Relaxed structures from a DFT study of a single Ir adatom on Ir(111) with Pd in a quarter of its top layer

They can include metastable forms and reference structures, such as a clean host or a free molecule. Learned potentials proposed many of the starting structures, and made any amorphous part.

A clean slab (Ir60Pd4), relaxed in r2SCAN+rVV10 with the first 32 atoms held:
64
Lattice="10.8442 0 0 5.4221 9.3913 0 0 0 22.1" pbc="T T F"
Ir 1.355 0.783 2
Ir 4.067 0.783 2
Ir 6.778 0.783 2
Ir 9.489 0.783 2
Ir 2.711 3.13 2
Ir 5.422 3.13 2
Ir 8.133 3.13 2
Ir 10.844 3.13 2
Ir 4.067 5.478 2
Ir 6.778 5.478 2
Ir 9.489 5.478 2
Ir 12.2 5.478 2
Ir 5.422 7.826 2
Ir 8.133 7.826 2
Ir 10.844 7.826 2
Ir 13.555 7.826 2
Ir 2.711 1.565 4.214
Ir 5.422 1.565 4.214
Ir 8.133 1.565 4.214
Ir 10.844 1.565 4.214
Ir 4.067 3.913 4.214
Ir 6.778 3.913 4.214
Ir 9.489 3.913 4.214
Ir 12.2 3.913 4.214
Ir 5.422 6.261 4.214
Ir 8.133 6.261 4.214
Ir 10.844 6.261 4.214
Ir 13.555 6.261 4.214
Ir 6.778 8.609 4.214
Ir 9.489 8.609 4.214
Ir 12.2 8.609 4.214
Ir 14.911 8.609 4.214
Ir 4.067 2.348 6.396
Ir 9.489 2.348 6.396
Ir 6.778 2.354 6.374
Ir 12.2 2.354 6.374
Ir 5.427 4.693 6.374
Ir 8.128 4.693 6.374
Ir 10.849 4.693 6.374
Ir 13.55 4.693 6.374
Ir 6.778 7.043 6.396
Ir 9.489 7.049 6.374
Ir 12.2 7.043 6.396
Ir 14.911 7.049 6.374
Ir 8.138 9.388 6.374
Ir 10.839 9.388 6.374
Ir 13.56 9.388 6.374
Ir 16.261 9.388 6.374
Ir 4.067 0.784 8.55
Ir 9.489 0.784 8.55
Ir 2.712 3.13 8.55
Ir 5.421 3.13 8.55
Ir 8.134 3.13 8.55
Ir 10.843 3.13 8.55
Ir 6.778 5.48 8.55
Ir 12.2 5.48 8.55
Ir 5.423 7.825 8.55
Ir 8.132 7.825 8.55
Ir 10.845 7.825 8.55
Ir 13.554 7.825 8.55
Pd 1.355 0.783 8.686
Pd 6.778 0.783 8.686
Pd 4.067 5.478 8.686
Pd 9.489 5.478 8.686

A clean slab (Ir60Pd4), relaxed in PBEsol with the first 32 atoms held:
64
Lattice="10.834 0 0 5.417 9.3825 0 0 0 22.0792" pbc="T T F"
Ir 1.354 0.782 1.998
Ir 4.063 0.782 1.998
Ir 6.771 0.782 1.998
Ir 9.48 0.782 1.998
Ir 2.708 3.127 1.998
Ir 5.417 3.127 1.998
Ir 8.126 3.127 1.998
Ir 10.834 3.127 1.998
Ir 4.063 5.473 1.998
Ir 6.771 5.473 1.998
Ir 9.48 5.473 1.998
Ir 12.188 5.473 1.998
Ir 5.417 7.819 1.998
Ir 8.126 7.819 1.998
Ir 10.834 7.819 1.998
Ir 13.543 7.819 1.998
Ir 2.708 1.564 4.21
Ir 5.417 1.564 4.21
Ir 8.126 1.564 4.21
Ir 10.834 1.564 4.21
Ir 4.063 3.909 4.21
Ir 6.771 3.909 4.21
Ir 9.48 3.909 4.21
Ir 12.188 3.909 4.21
Ir 5.417 6.255 4.21
Ir 8.126 6.255 4.21
Ir 10.834 6.255 4.21
Ir 13.543 6.255 4.21
Ir 6.771 8.601 4.21
Ir 9.48 8.601 4.21
Ir 12.188 8.601 4.21
Ir 14.897 8.601 4.21
Ir 4.063 2.346 6.391
Ir 9.48 2.346 6.391
Ir 6.771 2.351 6.37
Ir 12.188 2.351 6.37
Ir 5.422 4.689 6.37
Ir 8.121 4.689 6.37
Ir 10.839 4.689 6.37
Ir 13.538 4.689 6.37
Ir 6.771 7.037 6.391
Ir 9.48 7.043 6.37
Ir 12.188 7.037 6.391
Ir 14.897 7.043 6.37
Ir 8.13 9.38 6.37
Ir 10.829 9.38 6.37
Ir 13.547 9.38 6.37
Ir 16.246 9.38 6.37
Ir 4.063 0.783 8.541
Ir 9.48 0.783 8.541
Ir 2.709 3.127 8.541
Ir 5.416 3.127 8.541
Ir 8.126 3.127 8.541
Ir 10.833 3.127 8.541
Ir 6.771 5.474 8.541
Ir 12.188 5.474 8.541
Ir 5.418 7.818 8.541
Ir 8.125 7.818 8.541
Ir 10.835 7.818 8.541
Ir 13.542 7.818 8.541
Pd 1.354 0.782 8.665
Pd 6.771 0.782 8.665
Pd 4.063 5.473 8.665
Pd 9.48 5.473 8.665

A clean slab (Ir60Pd4), relaxed in RPBE with the first 32 atoms held:
64
Lattice="10.9924 0 0 5.4962 9.5197 0 0 0 22.4021" pbc="T T F"
Ir 1.374 0.793 2.027
Ir 4.122 0.793 2.027
Ir 6.87 0.793 2.027
Ir 9.618 0.793 2.027
Ir 2.748 3.173 2.027
Ir 5.496 3.173 2.027
Ir 8.244 3.173 2.027
Ir 10.992 3.173 2.027
Ir 4.122 5.553 2.027
Ir 6.87 5.553 2.027
Ir 9.618 5.553 2.027
Ir 12.366 5.553 2.027
Ir 5.496 7.933 2.027
Ir 8.244 7.933 2.027
Ir 10.992 7.933 2.027
Ir 13.741 7.933 2.027
Ir 2.748 1.587 4.271
Ir 5.496 1.587 4.271
Ir 8.244 1.587 4.271
Ir 10.992 1.587 4.271
Ir 4.122 3.967 4.271
Ir 6.87 3.967 4.271
Ir 9.618 3.967 4.271
Ir 12.367 3.967 4.271
Ir 5.496 6.346 4.271
Ir 8.244 6.346 4.271
Ir 10.992 6.346 4.271
Ir 13.741 6.346 4.271
Ir 6.87 8.726 4.271
Ir 9.618 8.726 4.271
Ir 12.366 8.726 4.271
Ir 15.115 8.726 4.271
Ir 4.122 2.38 6.481
Ir 6.87 2.386 6.459
Ir 9.618 2.38 6.481
Ir 12.366 2.386 6.459
Ir 5.502 4.757 6.459
Ir 8.239 4.757 6.459
Ir 10.998 4.757 6.459
Ir 13.735 4.757 6.459
Ir 6.87 7.14 6.481
Ir 9.618 7.146 6.459
Ir 12.367 7.14 6.481
Ir 15.115 7.146 6.459
Ir 8.25 9.517 6.459
Ir 10.987 9.517 6.459
Ir 13.746 9.517 6.459
Ir 16.483 9.517 6.459
Ir 4.122 0.794 8.663
Ir 9.618 0.794 8.663
Ir 2.749 3.173 8.663
Ir 5.496 3.173 8.663
Ir 8.245 3.173 8.663
Ir 10.992 3.173 8.663
Ir 6.87 5.554 8.663
Ir 12.367 5.554 8.663
Ir 5.497 7.933 8.663
Ir 8.244 7.933 8.663
Ir 10.993 7.933 8.663
Ir 13.74 7.933 8.663
Pd 1.374 0.793 8.82
Pd 6.87 0.793 8.82
Pd 4.122 5.553 8.82
Pd 9.618 5.553 8.82
